Relaxed crystal structures

KSeO2F (Pnma), relaxed in r2SCAN+rVV10:
{"group": "Pnma", "cell": {"a": 13.24, "b": 5.912, "c": 4.502}, "sites": [["K", "4c", 0.1612, 0.25, 0.0273], ["Se", "4c", 0.4253, 0.25, 0.0262], ["F", "4c", 0.4548, 0.25, 0.6129], ["O", "8d", 0.1485, 0.527, 0.5293]]}

KSnF3 (Pmmn), relaxed in r2SCAN+rVV10:
{"group": "Pmmn", "origin": 2, "cell": {"a": 4.287, "b": 5.828, "c": 7.547}, "sites": [["K", "2a", 0.25, 0.25, 0.1224], ["Sn", "2a", 0.25, 0.25, 0.6294], ["F", "2b", 0.25, 0.75, 0.2919], ["F", "4e", 0.25, 0.0054, 0.8201]]}

CsSnF3 (Cmcm), relaxed in r2SCAN+rVV10:
{"group": "Cmcm", "cell": {"a": 4.425, "b": 15.453, "c": 6.66}, "sites": [["Cs", "4c", 0, 0.1717, 0.25], ["Sn", "4c", 0, 0.4383, 0.25], ["F", "4c", 0, 0.9115, 0.25], ["F", "8f", 0, 0.344, 0.0396]]}

KSnF3 (Pnma), relaxed in r2SCAN:
{"group": "Pnma", "cell": {"a": 7.664, "b": 6.319, "c": 7.705}, "sites": [["K", "4c", 0.1021, 0.25, 0.1281], ["Sn", "4c", 0.1091, 0.25, 0.6514], ["F", "4c", 0.3924, 0.25, 0.6426], ["F", "8d", 0.173, 0.0076, 0.8158]]}

KSnF3 (Pnma), relaxed in r2SCAN+rVV10:
{"group": "Pnma", "cell": {"a": 7.602, "b": 6.237, "c": 7.542}, "sites": [["K", "4c", 0.1059, 0.25, 0.128], ["Sn", "4c", 0.1057, 0.25, 0.6474], ["F", "4c", 0.3907, 0.25, 0.642], ["F", "8d", 0.1713, 0.0062, 0.8165]]}

KGeF3 (Pnma), relaxed in r2SCAN:
{"group": "Pnma", "cell": {"a": 8.478, "b": 5.869, "c": 7.401}, "sites": [["K", "4c", 0.0923, 0.25, 0.1322], ["Ge", "4c", 0.1526, 0.25, 0.6252], ["F", "4c", 0.3696, 0.25, 0.6202], ["F", "8d", 0.1613, 0.0214, 0.7951]]}

RbSnF3 (Pnma), relaxed in r2SCAN+rVV10:
{"group": "Pnma", "cell": {"a": 7.67, "b": 6.508, "c": 7.933}, "sites": [["Rb", "4c", 0.1135, 0.25, 0.1283], ["Sn", "4c", 0.0996, 0.25, 0.6585], ["F", "4c", 0.3834, 0.25, 0.6438], ["F", "8d", 0.1673, 0.0175, 0.8182]]}

RbSnF3 (Pmmn), relaxed in r2SCAN:
{"group": "Pmmn", "origin": 2, "cell": {"a": 4.364, "b": 6.21, "c": 8.011}, "sites": [["Rb", "2a", 0.25, 0.25, 0.1261], ["Sn", "2a", 0.25, 0.25, 0.6353], ["F", "2b", 0.25, 0.75, 0.2978], ["F", "4e", 0.25, 0.0193, 0.8147]]}

KGeBrCl2 (Pnma), relaxed in r2SCAN:
{"group": "Pnma", "cell": {"a": 15.051, "b": 6.872, "c": 5.874}, "sites": [["K", "4c", 0.1515, 0.25, 0.0721], ["Ge", "4c", 0.4368, 0.25, 0.0495], ["Br", "4c", 0.4372, 0.25, 0.6211], ["Cl", "8d", 0.334, 0.4989, 0.0784]]}

KGeBrCl2 (Pnma), relaxed in r2SCAN+rVV10:
{"group": "Pnma", "cell": {"a": 14.612, "b": 6.777, "c": 5.805}, "sites": [["K", "4c", 0.1503, 0.25, 0.083], ["Ge", "4c", 0.4395, 0.25, 0.0557], ["Br", "4c", 0.4346, 0.25, 0.6226], ["Cl", "8d", 0.334, 0.5017, 0.0889]]}

KGeBrCl2 (P21/m), relaxed in r2SCAN+rVV10:
{"group": "P2_1/m", "cell": {"a": 7.547, "b": 6.777, "c": 5.81, "beta": 104.53}, "sites": [["K", "2e", 0.6994, 0.25, 0.3191], ["Ge", "2e", 0.1207, 0.25, 0.0946], ["Br", "2e", 0.1314, 0.25, 0.6658], ["Cl", "4f", 0.3317, 0.5018, 0.1976]]}

KGeBrCl2 (Pna21), relaxed in r2SCAN+rVV10:
{"group": "Pna2_1", "cell": {"a": 7.889, "b": 6.883, "c": 10.897}, "sites": [["K", "4a", 0.0962, 0.9297, 0.25], ["Ge", "4a", 0.0333, 0.4799, 0.0173], ["Br", "4a", 0.4826, 0.1154, 0.2416], ["Cl", "4a", 0.2926, 0.6455, 0.0595], ["Cl", "4a", 0.6687, 0.311, 0.9555]]}
